Relaxed structures from a DFT study of these cases:
- a 2-atom In cluster on Ru(0001), with a full layer of H in fcc hollows
- a single In adatom on Ru(0001), with a full layer of H in fcc hollows
- a 3-atom In cluster on Ru(0001), with a full layer of H in fcc hollows
- a 4-atom In cluster on Ru(0001), with a full layer of H in fcc hollows
- a 5-atom In cluster on Ru(0001), with a full layer of H in fcc hollows
- a 6-atom In cluster on Ru(0001), with a full layer of H in fcc hollows

They can include metastable forms and reference structures, such as a clean host or a free molecule. Learned potentials proposed many of the starting structures, and made any amorphous part.

A slab (H16In4Ru64), relaxed in PBEsol with the first 32 atoms held:
84
Lattice="10.788 0 0 -5.394 9.3427 0 0 0 25.9" pbc="T T F"
Ru -0.002 1.559 2
Ru 2.695 1.559 2
Ru 5.392 1.559 2
Ru 8.089 1.559 2
Ru -1.35 3.894 2
Ru 1.347 3.894 2
Ru 4.044 3.894 2
Ru 6.741 3.894 2
Ru -2.699 6.23 2
Ru -0.002 6.23 2
Ru 2.695 6.23 2
Ru 5.392 6.23 2
Ru -4.047 8.566 2
Ru -1.35 8.566 2
Ru 1.347 8.566 2
Ru 4.044 8.566 2
Ru 1.347 0.78 4.126
Ru 4.044 0.78 4.126
Ru 6.741 0.78 4.126
Ru 9.438 0.78 4.126
Ru -0.002 3.116 4.126
Ru 2.695 3.116 4.126
Ru 5.392 3.116 4.126
Ru 8.089 3.116 4.126
Ru -1.35 5.452 4.126
Ru 1.347 5.452 4.126
Ru 4.044 5.452 4.126
Ru 6.741 5.452 4.126
Ru -2.699 7.787 4.126
Ru -0.002 7.787 4.126
Ru 2.695 7.787 4.126
Ru 5.392 7.787 4.126
Ru 0 1.56 6.213
Ru 2.699 1.562 6.224
Ru 5.39 1.562 6.224
Ru 8.088 1.56 6.213
Ru -1.35 3.9 6.213
Ru 1.352 3.895 6.224
Ru 4.044 3.894 6.226
Ru 6.736 3.895 6.224
Ru -2.698 6.23 6.22
Ru -0.002 6.23 6.22
Ru 2.698 6.226 6.225
Ru 5.391 6.226 6.224
Ru -4.042 8.563 6.213
Ru -1.35 8.565 6.22
Ru 1.343 8.563 6.213
Ru 4.044 8.563 6.213
Ru 1.319 0.794 8.31
Ru 6.769 0.794 8.31
Ru 9.438 0.78 8.315
Ru -0.003 3.085 8.311
Ru 2.708 3.123 8.334
Ru 5.381 3.123 8.334
Ru 8.091 3.084 8.31
Ru -1.35 5.439 8.344
Ru 4.044 5.437 8.334
Ru -2.709 7.793 8.346
Ru 0.009 7.793 8.344
Ru 2.722 7.804 8.311
Ru 5.366 7.804 8.31
Ru 4.044 0.792 8.377
Ru 1.358 5.445 8.375
Ru 6.73 5.445 8.377
H 2.608 0.032 9.341
H 5.479 0.032 9.341
H -0.018 4.582 9.342
H 8.107 4.582 9.341
H -1.35 7.008 9.349
H 1.417 7.068 9.342
H 6.671 7.069 9.341
H 8.095 0.004 9.363
H 10.782 0.004 9.362
H 1.339 2.333 9.361
H 4.044 2.333 9.39
H 6.749 2.333 9.361
H 9.438 2.332 9.362
H 2.692 4.675 9.389
H 5.397 4.675 9.39
H 4.044 7.018 9.361
In -1.35 8.92 10.95
In -3.005 6.052 10.95
In 0.305 6.053 10.95
In -1.35 7.01 13.365

A slab (H16In5Ru64), relaxed in r2SCAN+rVV10 with the first 32 atoms held:
85
Lattice="10.788 0 0 -5.394 9.3427 0 0 0 25.9" pbc="T T F"
Ru -0.002 1.559 2
Ru 2.695 1.559 2
Ru 5.392 1.559 2
Ru 8.089 1.559 2
Ru -1.35 3.894 2
Ru 1.347 3.894 2
Ru 4.044 3.894 2
Ru 6.741 3.894 2
Ru -2.699 6.23 2
Ru -0.002 6.23 2
Ru 2.695 6.23 2
Ru 5.392 6.23 2
Ru -4.047 8.566 2
Ru -1.35 8.566 2
Ru 1.347 8.566 2
Ru 4.044 8.566 2
Ru 1.347 0.78 4.126
Ru 4.044 0.78 4.126
Ru 6.741 0.78 4.126
Ru 9.438 0.78 4.126
Ru -0.002 3.116 4.126
Ru 2.695 3.116 4.126
Ru 5.392 3.116 4.126
Ru 8.089 3.116 4.126
Ru -1.35 5.452 4.126
Ru 1.347 5.452 4.126
Ru 4.044 5.452 4.126
Ru 6.741 5.452 4.126
Ru -2.699 7.787 4.126
Ru -0.002 7.787 4.126
Ru 2.695 7.787 4.126
Ru 5.392 7.787 4.126
Ru -0.001 1.565 6.22
Ru 2.699 1.562 6.227
Ru 5.388 1.562 6.229
Ru 8.086 1.562 6.225
Ru -1.35 3.901 6.225
Ru 1.348 3.893 6.225
Ru 4.043 3.892 6.229
Ru 6.741 3.896 6.228
Ru -2.694 6.228 6.225
Ru -0.006 6.228 6.224
Ru 2.693 6.224 6.229
Ru 5.393 6.228 6.225
Ru -4.042 8.565 6.22
Ru -1.352 8.568 6.224
Ru 1.339 8.568 6.23
Ru 4.04 8.565 6.219
Ru 1.324 0.769 8.313
Ru 6.751 0.791 8.331
Ru 9.434 0.751 8.316
Ru 5.391 3.116 8.341
Ru 4.057 5.458 8.332
Ru 2.723 7.805 8.32
Ru 5.364 7.801 8.316
Ru 4.051 0.79 8.379
Ru 0.002 3.105 8.361
Ru 2.706 3.119 8.38
Ru 8.079 3.099 8.364
Ru -1.354 5.451 8.383
Ru 1.358 5.455 8.368
Ru 6.72 5.453 8.363
Ru -2.707 7.798 8.361
Ru 0.006 7.797 8.369
H 9.437 2.269 9.325
H 1.412 7.05 9.336
H 6.682 7.047 9.324
H 0 0.004 9.383
H 2.629 0.018 9.35
H 5.436 0.02 9.367
H 1.324 2.276 9.352
H 4.04 2.337 9.395
H 6.752 2.341 9.393
H 0.003 4.636 9.377
H 8.036 4.645 9.364
H 2.731 4.707 9.366
H 5.4 4.684 9.392
H -1.384 7.034 9.379
H 4.042 7.013 9.381
H 2.696 9.342 9.38
In -1.487 3.533 11.12
In -3.1 6.283 11.123
In 0.217 6.36 11.052
In -1.419 9.14 11.15
In 1.823 3.552 11.152

A slab (H16In5Ru64), relaxed in r2SCAN+rVV10 with the first 32 atoms held:
85
Lattice="10.788 0 0 -5.394 9.3427 0 0 0 25.9" pbc="T T F"
Ru -0.002 1.559 2
Ru 2.695 1.559 2
Ru 5.392 1.559 2
Ru 8.089 1.559 2
Ru -1.35 3.894 2
Ru 1.347 3.894 2
Ru 4.044 3.894 2
Ru 6.741 3.894 2
Ru -2.699 6.23 2
Ru -0.002 6.23 2
Ru 2.695 6.23 2
Ru 5.392 6.23 2
Ru -4.047 8.566 2
Ru -1.35 8.566 2
Ru 1.347 8.566 2
Ru 4.044 8.566 2
Ru 1.347 0.78 4.126
Ru 4.044 0.78 4.126
Ru 6.741 0.78 4.126
Ru 9.438 0.78 4.126
Ru -0.002 3.116 4.126
Ru 2.695 3.116 4.126
Ru 5.392 3.116 4.126
Ru 8.089 3.116 4.126
Ru -1.35 5.452 4.126
Ru 1.347 5.452 4.126
Ru 4.044 5.452 4.126
Ru 6.741 5.452 4.126
Ru -2.699 7.787 4.126
Ru -0.002 7.787 4.126
Ru 2.695 7.787 4.126
Ru 5.392 7.787 4.126
Ru 0 1.556 6.228
Ru 2.695 1.563 6.216
Ru 5.393 1.563 6.222
Ru 8.086 1.56 6.233
Ru -1.357 3.899 6.231
Ru 1.349 3.902 6.228
Ru 4.046 3.893 6.227
Ru 6.736 3.891 6.228
Ru -2.694 6.226 6.223
Ru 0.006 6.232 6.225
Ru 2.691 6.232 6.223
Ru 5.389 6.228 6.235
Ru -4.05 8.571 6.224
Ru -1.35 8.565 6.213
Ru 1.346 8.565 6.224
Ru 4.035 8.564 6.23
Ru 4.03 0.774 8.326
Ru 9.449 0.792 8.333
Ru -0.021 3.102 8.319
Ru 8.091 3.116 8.342
Ru 6.761 5.46 8.328
Ru -2.72 7.775 8.31
Ru 5.407 7.799 8.327
Ru 1.326 0.774 8.362
Ru 6.744 0.789 8.371
Ru 2.694 3.106 8.361
Ru 5.411 3.123 8.378
Ru -1.367 5.444 8.369
Ru 1.346 5.451 8.376
Ru 4.04 5.453 8.367
Ru -0.012 7.791 8.362
Ru 2.704 7.794 8.378
H 5.441 4.717 9.34
H -2.669 9.287 9.348
H 0.01 0.008 9.396
H 5.305 0.014 9.353
H 8.124 0.023 9.368
H -1.35 2.339 9.387
H 4.06 2.279 9.354
H 6.735 2.331 9.4
H 1.317 2.379 9.373
H 0.011 4.63 9.363
H 2.636 4.599 9.393
H -2.688 4.678 9.395
H -4.043 7.013 9.382
H 1.289 7.04 9.372
H -1.387 7.061 9.354
H 4.099 7.053 9.36
In 2.813 6.27 11.037
In 2.46 1.324 11.075
In 4.55 3.72 11.127
In -0.373 6.082 11.104
In 1.233 9.08 11.134

A slab (H16In5Ru64), relaxed in r2SCAN+rVV10 with the first 32 atoms held:
85
Lattice="10.788 0 0 -5.394 9.3427 0 0 0 25.9" pbc="T T F"
Ru -0.002 1.559 2
Ru 2.695 1.559 2
Ru 5.392 1.559 2
Ru 8.089 1.559 2
Ru -1.35 3.894 2
Ru 1.347 3.894 2
Ru 4.044 3.894 2
Ru 6.741 3.894 2
Ru -2.699 6.23 2
Ru -0.002 6.23 2
Ru 2.695 6.23 2
Ru 5.392 6.23 2
Ru -4.047 8.566 2
Ru -1.35 8.566 2
Ru 1.347 8.566 2
Ru 4.044 8.566 2
Ru 1.347 0.78 4.126
Ru 4.044 0.78 4.126
Ru 6.741 0.78 4.126
Ru 9.438 0.78 4.126
Ru -0.002 3.116 4.126
Ru 2.695 3.116 4.126
Ru 5.392 3.116 4.126
Ru 8.089 3.116 4.126
Ru -1.35 5.452 4.126
Ru 1.347 5.452 4.126
Ru 4.044 5.452 4.126
Ru 6.741 5.452 4.126
Ru -2.699 7.787 4.126
Ru -0.002 7.787 4.126
Ru 2.695 7.787 4.126
Ru 5.392 7.787 4.126
Ru -0.003 1.554 6.231
Ru 2.697 1.557 6.227
Ru 5.391 1.557 6.227
Ru 8.091 1.554 6.231
Ru -1.35 3.89 6.215
Ru 1.353 3.895 6.222
Ru 4.044 3.899 6.227
Ru 6.734 3.895 6.223
Ru -2.701 6.234 6.219
Ru 0.001 6.234 6.219
Ru 2.698 6.234 6.23
Ru 5.39 6.234 6.23
Ru -4.048 8.566 6.229
Ru -1.35 8.57 6.219
Ru 1.348 8.566 6.229
Ru 4.044 8.566 6.234
Ru 9.438 0.768 8.343
Ru -0.037 3.138 8.316
Ru 8.125 3.137 8.316
Ru -1.35 5.42 8.312
Ru 1.325 5.464 8.323
Ru 6.762 5.464 8.324
Ru -2.71 7.766 8.348
Ru 0.01 7.766 8.348
Ru 2.708 7.795 8.343
Ru 5.38 7.795 8.343
Ru 1.33 0.777 8.39
Ru 4.044 0.775 8.37
Ru 6.758 0.777 8.39
Ru 2.691 3.125 8.358
Ru 5.396 3.125 8.358
Ru 4.044 5.468 8.398
H 1.266 2.396 9.326
H 6.822 2.394 9.327
H -1.351 6.94 9.305
H 0.005 0.009 9.402
H 8.083 0.009 9.402
H -1.348 2.344 9.38
H 4.043 2.354 9.369
H -2.697 4.671 9.381
H -0.004 4.671 9.381
H 2.621 4.695 9.354
H 5.466 4.695 9.354
H -4.029 7.011 9.389
H 1.328 7.011 9.389
H 4.044 7.006 9.4
H -2.732 9.267 9.371
H 0.033 9.266 9.371
In 2.34 1.516 10.954
In 5.738 1.52 10.953
In 4.041 4.411 11.028
In -1.346 8.068 11.156
In 4.04 2.362 13.386

A slab (H16In5Ru64), relaxed in r2SCAN+rVV10 with the first 32 atoms held:
85
Lattice="10.788 0 0 -5.394 9.3427 0 0 0 25.9" pbc="T T F"
Ru -0.002 1.559 2
Ru 2.695 1.559 2
Ru 5.392 1.559 2
Ru 8.089 1.559 2
Ru -1.35 3.894 2
Ru 1.347 3.894 2
Ru 4.044 3.894 2
Ru 6.741 3.894 2
Ru -2.699 6.23 2
Ru -0.002 6.23 2
Ru 2.695 6.23 2
Ru 5.392 6.23 2
Ru -4.047 8.566 2
Ru -1.35 8.566 2
Ru 1.347 8.566 2
Ru 4.044 8.566 2
Ru 1.347 0.78 4.126
Ru 4.044 0.78 4.126
Ru 6.741 0.78 4.126
Ru 9.438 0.78 4.126
Ru -0.002 3.116 4.126
Ru 2.695 3.116 4.126
Ru 5.392 3.116 4.126
Ru 8.089 3.116 4.126
Ru -1.35 5.452 4.126
Ru 1.347 5.452 4.126
Ru 4.044 5.452 4.126
Ru 6.741 5.452 4.126
Ru -2.699 7.787 4.126
Ru -0.002 7.787 4.126
Ru 2.695 7.787 4.126
Ru 5.392 7.787 4.126
Ru -0.006 1.557 6.224
Ru 2.692 1.553 6.224
Ru 5.393 1.556 6.218
Ru 8.093 1.557 6.223
Ru -1.351 3.895 6.232
Ru 1.343 3.898 6.226
Ru 4.039 3.897 6.213
Ru 6.743 3.895 6.218
Ru -2.697 6.233 6.231
Ru -0.003 6.231 6.234
Ru 2.691 6.232 6.226
Ru 5.396 6.236 6.224
Ru -4.045 8.564 6.232
Ru -1.352 8.563 6.231
Ru 1.346 8.566 6.232
Ru 4.043 8.57 6.224
Ru 4.059 0.787 8.325
Ru 2.732 3.141 8.314
Ru 5.354 3.138 8.309
Ru 4.04 5.408 8.313
Ru 6.743 5.435 8.325
Ru -1.342 5.461 8.342
Ru 1.338 5.457 8.339
Ru -0.006 7.776 8.342
Ru 1.357 0.778 8.373
Ru 6.718 0.777 8.36
Ru 9.434 0.783 8.371
Ru 0.003 3.136 8.375
Ru 8.081 3.138 8.359
Ru -2.682 7.778 8.381
Ru 2.681 7.772 8.375
Ru 5.399 7.78 8.374
H 1.438 2.394 9.317
H 6.655 2.388 9.298
H 4.039 6.901 9.317
H 2.733 0.047 9.36
H 5.403 0.019 9.393
H 4.039 2.337 9.381
H -1.375 2.432 9.371
H 0 4.661 9.397
H 2.699 4.671 9.381
H 5.39 4.677 9.381
H 8.08 4.655 9.393
H -1.351 7.009 9.399
H 1.358 7.014 9.397
H 6.721 6.954 9.36
H -5.359 9.324 9.383
H 2.601 9.317 9.371
In 0.213 1.822 10.952
In 7.719 1.766 11.002
In 3.929 8.248 10.952
In -3.536 8.272 11.151
In 9.434 0.782 13.392

A slab (H16In5Ru64), relaxed in RPBE with the first 32 atoms held:
85
Lattice="10.788 0 0 -5.394 9.3427 0 0 0 25.9" pbc="T T F"
Ru -0.002 1.559 2
Ru 2.695 1.559 2
Ru 5.392 1.559 2
Ru 8.089 1.559 2
Ru -1.35 3.894 2
Ru 1.347 3.894 2
Ru 4.044 3.894 2
Ru 6.741 3.894 2
Ru -2.699 6.23 2
Ru -0.002 6.23 2
Ru 2.695 6.23 2
Ru 5.392 6.23 2
Ru -4.047 8.566 2
Ru -1.35 8.566 2
Ru 1.347 8.566 2
Ru 4.044 8.566 2
Ru 1.347 0.78 4.126
Ru 4.044 0.78 4.126
Ru 6.741 0.78 4.126
Ru 9.438 0.78 4.126
Ru -0.002 3.116 4.126
Ru 2.695 3.116 4.126
Ru 5.392 3.116 4.126
Ru 8.089 3.116 4.126
Ru -1.35 5.452 4.126
Ru 1.347 5.452 4.126
Ru 4.044 5.452 4.126
Ru 6.741 5.452 4.126
Ru -2.699 7.787 4.126
Ru -0.002 7.787 4.126
Ru 2.695 7.787 4.126
Ru 5.392 7.787 4.126
Ru 0.001 1.565 6.27
Ru 2.7 1.561 6.271
Ru 5.389 1.561 6.272
Ru 8.087 1.563 6.275
Ru -1.35 3.901 6.273
Ru 1.349 3.894 6.274
Ru 4.044 3.891 6.272
Ru 6.743 3.896 6.276
Ru -2.693 6.227 6.273
Ru -0.005 6.228 6.28
Ru 2.692 6.224 6.278
Ru 5.395 6.226 6.275
Ru -4.04 8.565 6.27
Ru -1.35 8.568 6.274
Ru 1.339 8.566 6.277
Ru 4.041 8.564 6.271
Ru 1.331 0.771 8.403
Ru 6.75 0.787 8.421
Ru 9.436 0.755 8.407
Ru 5.392 3.116 8.427
Ru 4.054 5.456 8.421
Ru 2.717 7.8 8.411
Ru 5.37 7.798 8.407
Ru 4.053 0.788 8.472
Ru 0.001 3.108 8.454
Ru 2.706 3.12 8.472
Ru 8.084 3.104 8.459
Ru -1.351 5.451 8.488
Ru 1.357 5.456 8.466
Ru 6.728 5.453 8.459
Ru -2.704 7.794 8.455
Ru 0.007 7.794 8.466
H 2.64 0.011 9.473
H 5.43 0.023 9.493
H 8.092 0 9.484
H 10.786 0.001 9.484
H 1.327 2.286 9.473
H 4.042 2.337 9.507
H 6.754 2.342 9.498
H 9.439 2.273 9.453
H 0.003 4.636 9.521
H 8.038 4.643 9.509
H 2.732 4.695 9.493
H 5.403 4.682 9.498
H -1.38 7.031 9.521
H 1.408 7.044 9.472
H 4.044 7.012 9.484
H 6.685 7.043 9.453
In 0.239 6.367 11.299
In -1.511 3.449 11.362
In 1.95 3.446 11.377
In -3.163 6.315 11.361
In -1.437 9.303 11.373

A slab (H16In5Ru64), relaxed in PBEsol with the first 32 atoms held:
85
Lattice="10.788 0 0 -5.394 9.3427 0 0 0 25.9" pbc="T T F"
Ru -0.002 1.559 2
Ru 2.695 1.559 2
Ru 5.392 1.559 2
Ru 8.089 1.559 2
Ru -1.35 3.894 2
Ru 1.347 3.894 2
Ru 4.044 3.894 2
Ru 6.741 3.894 2
Ru -2.699 6.23 2
Ru -0.002 6.23 2
Ru 2.695 6.23 2
Ru 5.392 6.23 2
Ru -4.047 8.566 2
Ru -1.35 8.566 2
Ru 1.347 8.566 2
Ru 4.044 8.566 2
Ru 1.347 0.78 4.126
Ru 4.044 0.78 4.126
Ru 6.741 0.78 4.126
Ru 9.438 0.78 4.126
Ru -0.002 3.116 4.126
Ru 2.695 3.116 4.126
Ru 5.392 3.116 4.126
Ru 8.089 3.116 4.126
Ru -1.35 5.452 4.126
Ru 1.347 5.452 4.126
Ru 4.044 5.452 4.126
Ru 6.741 5.452 4.126
Ru -2.699 7.787 4.126
Ru -0.002 7.787 4.126
Ru 2.695 7.787 4.126
Ru 5.392 7.787 4.126
Ru 0 1.564 6.21
Ru 2.701 1.562 6.222
Ru 5.389 1.56 6.222
Ru 8.087 1.562 6.215
Ru -1.35 3.9 6.218
Ru 1.348 3.893 6.222
Ru 4.044 3.89 6.222
Ru 6.742 3.895 6.223
Ru -2.694 6.227 6.219
Ru -0.004 6.229 6.22
Ru 2.693 6.223 6.22
Ru 5.395 6.226 6.215
Ru -4.042 8.564 6.21
Ru -1.35 8.568 6.222
Ru 1.34 8.567 6.22
Ru 4.041 8.564 6.206
Ru 1.325 0.768 8.297
Ru 6.752 0.79 8.316
Ru 9.435 0.751 8.298
Ru 0.001 3.101 8.348
Ru 5.39 3.114 8.329
Ru 4.059 5.456 8.316
Ru -2.71 7.797 8.348
Ru 2.723 7.803 8.302
Ru 5.366 7.799 8.298
Ru 4.053 0.79 8.371
Ru 2.709 3.119 8.37
Ru 8.084 3.096 8.353
Ru -1.352 5.45 8.365
Ru 1.363 5.458 8.36
Ru 6.721 5.457 8.354
Ru 0.011 7.798 8.36
H 2.615 0.023 9.334
H 9.439 2.248 9.318
H 1.325 2.258 9.334
H 8.026 4.635 9.342
H 1.428 7.055 9.33
H 6.665 7.056 9.317
H 5.455 0.023 9.357
H 10.785 0.001 9.36
H 4.046 2.338 9.391
H 6.749 2.337 9.375
H 0.011 4.636 9.355
H 2.745 4.717 9.357
H 5.396 4.679 9.376
H -1.376 7.036 9.355
H 4.043 7.013 9.358
H 2.699 9.341 9.358
In 0.206 6.349 11.035
In -1.484 3.566 11.078
In 1.768 3.556 11.114
In -3.054 6.272 11.078
In -1.435 9.092 11.113

A slab (H16In5Ru64), relaxed in RPBE with the first 32 atoms held:
85
Lattice="10.788 0 0 -5.394 9.3427 0 0 0 25.9" pbc="T T F"
Ru -0.002 1.559 2
Ru 2.695 1.559 2
Ru 5.392 1.559 2
Ru 8.089 1.559 2
Ru -1.35 3.894 2
Ru 1.347 3.894 2
Ru 4.044 3.894 2
Ru 6.741 3.894 2
Ru -2.699 6.23 2
Ru -0.002 6.23 2
Ru 2.695 6.23 2
Ru 5.392 6.23 2
Ru -4.047 8.566 2
Ru -1.35 8.566 2
Ru 1.347 8.566 2
Ru 4.044 8.566 2
Ru 1.347 0.78 4.126
Ru 4.044 0.78 4.126
Ru 6.741 0.78 4.126
Ru 9.438 0.78 4.126
Ru -0.002 3.116 4.126
Ru 2.695 3.116 4.126
Ru 5.392 3.116 4.126
Ru 8.089 3.116 4.126
Ru -1.35 5.452 4.126
Ru 1.347 5.452 4.126
Ru 4.044 5.452 4.126
Ru 6.741 5.452 4.126
Ru -2.699 7.787 4.126
Ru -0.002 7.787 4.126
Ru 2.695 7.787 4.126
Ru 5.392 7.787 4.126
Ru -0.005 1.557 6.278
Ru 2.692 1.553 6.271
Ru 5.394 1.554 6.267
Ru 8.093 1.556 6.271
Ru -1.349 3.892 6.284
Ru 1.343 3.896 6.273
Ru 4.041 3.896 6.261
Ru 6.745 3.895 6.267
Ru -2.696 6.232 6.276
Ru -0.002 6.23 6.279
Ru 2.692 6.233 6.273
Ru 5.396 6.237 6.271
Ru -4.044 8.564 6.286
Ru -1.351 8.563 6.276
Ru 1.349 8.565 6.284
Ru 4.043 8.569 6.278
Ru 4.056 0.784 8.414
Ru 2.726 3.135 8.403
Ru 5.359 3.135 8.397
Ru 4.043 5.415 8.402
Ru 6.744 5.439 8.414
Ru -1.341 5.46 8.432
Ru 1.339 5.456 8.428
Ru -0.004 7.775 8.432
Ru 1.357 0.779 8.467
Ru 6.724 0.777 8.456
Ru 9.436 0.781 8.467
Ru 0.005 3.13 8.481
Ru 8.084 3.132 8.455
Ru -2.682 7.778 8.477
Ru 2.686 7.774 8.481
Ru 5.398 7.779 8.468
H 1.445 2.391 9.45
H 6.654 2.389 9.422
H 4.046 6.896 9.45
H 2.731 0.04 9.485
H 5.404 0.015 9.498
H 4.042 2.339 9.483
H -1.376 2.43 9.511
H 0 4.665 9.509
H 2.7 4.67 9.482
H 5.39 4.674 9.483
H 8.083 4.657 9.498
H -1.348 7.007 9.51
H 1.355 7.011 9.509
H 6.726 6.959 9.486
H -5.349 9.319 9.526
H 2.602 9.319 9.512
In 7.648 1.807 11.225
In 0.235 1.86 11.17
In 3.91 8.211 11.169
In -3.345 8.161 11.4
In 9.4 0.802 13.693

A slab (H16In5Ru64), relaxed in PBEsol with the first 32 atoms held:
85
Lattice="10.788 0 0 -5.394 9.3427 0 0 0 25.9" pbc="T T F"
Ru -0.002 1.559 2
Ru 2.695 1.559 2
Ru 5.392 1.559 2
Ru 8.089 1.559 2
Ru -1.35 3.894 2
Ru 1.347 3.894 2
Ru 4.044 3.894 2
Ru 6.741 3.894 2
Ru -2.699 6.23 2
Ru -0.002 6.23 2
Ru 2.695 6.23 2
Ru 5.392 6.23 2
Ru -4.047 8.566 2
Ru -1.35 8.566 2
Ru 1.347 8.566 2
Ru 4.044 8.566 2
Ru 1.347 0.78 4.126
Ru 4.044 0.78 4.126
Ru 6.741 0.78 4.126
Ru 9.438 0.78 4.126
Ru -0.002 3.116 4.126
Ru 2.695 3.116 4.126
Ru 5.392 3.116 4.126
Ru 8.089 3.116 4.126
Ru -1.35 5.452 4.126
Ru 1.347 5.452 4.126
Ru 4.044 5.452 4.126
Ru 6.741 5.452 4.126
Ru -2.699 7.787 4.126
Ru -0.002 7.787 4.126
Ru 2.695 7.787 4.126
Ru 5.392 7.787 4.126
Ru -0.003 1.557 6.22
Ru 2.693 1.552 6.216
Ru 5.394 1.555 6.209
Ru 8.093 1.556 6.217
Ru -1.35 3.894 6.227
Ru 1.344 3.897 6.216
Ru 4.041 3.896 6.202
Ru 6.745 3.894 6.209
Ru -2.696 6.233 6.225
Ru -0.001 6.23 6.225
Ru 2.692 6.232 6.217
Ru 5.397 6.235 6.216
Ru -4.044 8.564 6.229
Ru -1.352 8.562 6.225
Ru 1.347 8.566 6.227
Ru 4.045 8.568 6.22
Ru 4.062 0.785 8.311
Ru 6.721 0.78 8.346
Ru 2.732 3.139 8.297
Ru 5.357 3.136 8.293
Ru 8.079 3.134 8.345
Ru 4.042 5.409 8.297
Ru 6.745 5.433 8.311
Ru -1.339 5.462 8.33
Ru 1.339 5.456 8.325
Ru -0.005 7.773 8.33
Ru 1.36 0.78 8.362
Ru 9.434 0.782 8.355
Ru 0.007 3.134 8.36
Ru -2.681 7.777 8.376
Ru 2.684 7.771 8.36
Ru 5.4 7.776 8.362
H 2.751 0.056 9.347
H 1.447 2.399 9.309
H 6.646 2.393 9.294
H 4.04 6.891 9.309
H 6.722 6.933 9.347
H 5.401 0.011 9.373
H 4.042 2.338 9.36
H -1.371 2.441 9.356
H 0.002 4.666 9.382
H 2.699 4.671 9.36
H 5.391 4.674 9.36
H 8.085 4.66 9.373
H -1.345 7.006 9.39
H 1.354 7.008 9.382
H -5.364 9.326 9.365
H 2.595 9.31 9.356
In 0.199 1.83 10.937
In 3.913 8.255 10.938
In 7.751 1.749 10.977
In -3.632 8.329 11.105
In 9.455 0.771 13.37

A slab (H16In6Ru64), relaxed in r2SCAN+rVV10 with the first 32 atoms held:
86
Lattice="10.788 0 0 -5.394 9.3427 0 0 0 25.9" pbc="T T F"
Ru -0.002 1.559 2
Ru 2.695 1.559 2
Ru 5.392 1.559 2
Ru 8.089 1.559 2
Ru -1.35 3.894 2
Ru 1.347 3.894 2
Ru 4.044 3.894 2
Ru 6.741 3.894 2
Ru -2.699 6.23 2
Ru -0.002 6.23 2
Ru 2.695 6.23 2
Ru 5.392 6.23 2
Ru -4.047 8.566 2
Ru -1.35 8.566 2
Ru 1.347 8.566 2
Ru 4.044 8.566 2
Ru 1.347 0.78 4.126
Ru 4.044 0.78 4.126
Ru 6.741 0.78 4.126
Ru 9.438 0.78 4.126
Ru -0.002 3.116 4.126
Ru 2.695 3.116 4.126
Ru 5.392 3.116 4.126
Ru 8.089 3.116 4.126
Ru -1.35 5.452 4.126
Ru 1.347 5.452 4.126
Ru 4.044 5.452 4.126
Ru 6.741 5.452 4.126
Ru -2.699 7.787 4.126
Ru -0.002 7.787 4.126
Ru 2.695 7.787 4.126
Ru 5.392 7.787 4.126
Ru -0.004 1.563 6.225
Ru 2.692 1.557 6.23
Ru 5.393 1.558 6.228
Ru 8.09 1.561 6.229
Ru -1.349 3.891 6.222
Ru 1.34 3.891 6.223
Ru 4.045 3.897 6.219
Ru 6.741 3.894 6.224
Ru -2.698 6.229 6.231
Ru -0.006 6.229 6.228
Ru 2.695 6.226 6.223
Ru 5.391 6.225 6.218
Ru -4.05 8.57 6.228
Ru -1.346 8.565 6.224
Ru 1.344 8.57 6.227
Ru 4.049 8.57 6.219
Ru 4.046 0.758 8.329
Ru 2.699 3.124 8.34
Ru 5.381 3.117 8.344
Ru 1.348 5.461 8.337
Ru 6.731 5.457 8.342
Ru -2.687 7.808 8.322
Ru 2.704 7.787 8.306
Ru 5.386 7.782 8.34
Ru 1.349 0.777 8.373
Ru 6.73 0.78 8.372
Ru 9.439 0.769 8.364
Ru -0.001 3.115 8.376
Ru 8.081 3.123 8.374
Ru -1.353 5.454 8.371
Ru 4.04 5.453 8.363
Ru -0.014 7.803 8.368
H 4.06 2.284 9.349
H -3.987 7.017 9.346
H 1.417 7.01 9.344
H 2.688 0.009 9.393
H 5.397 -0.001 9.403
H 9.439 2.289 9.37
H 1.389 2.384 9.368
H 6.699 2.383 9.375
H 5.435 4.641 9.401
H 0.086 4.666 9.386
H 2.645 4.719 9.377
H 8.004 4.71 9.381
H -1.396 7.022 9.372
H 4.001 7.021 9.381
H 2.72 9.285 9.359
H 5.373 9.281 9.37
In -1.425 3.983 11.033
In 0.396 1.316 11.119
In 7.67 1.282 11.134
In 3.711 3.687 11.083
In 5.481 6.438 11.07
In 0.075 6.742 11.127
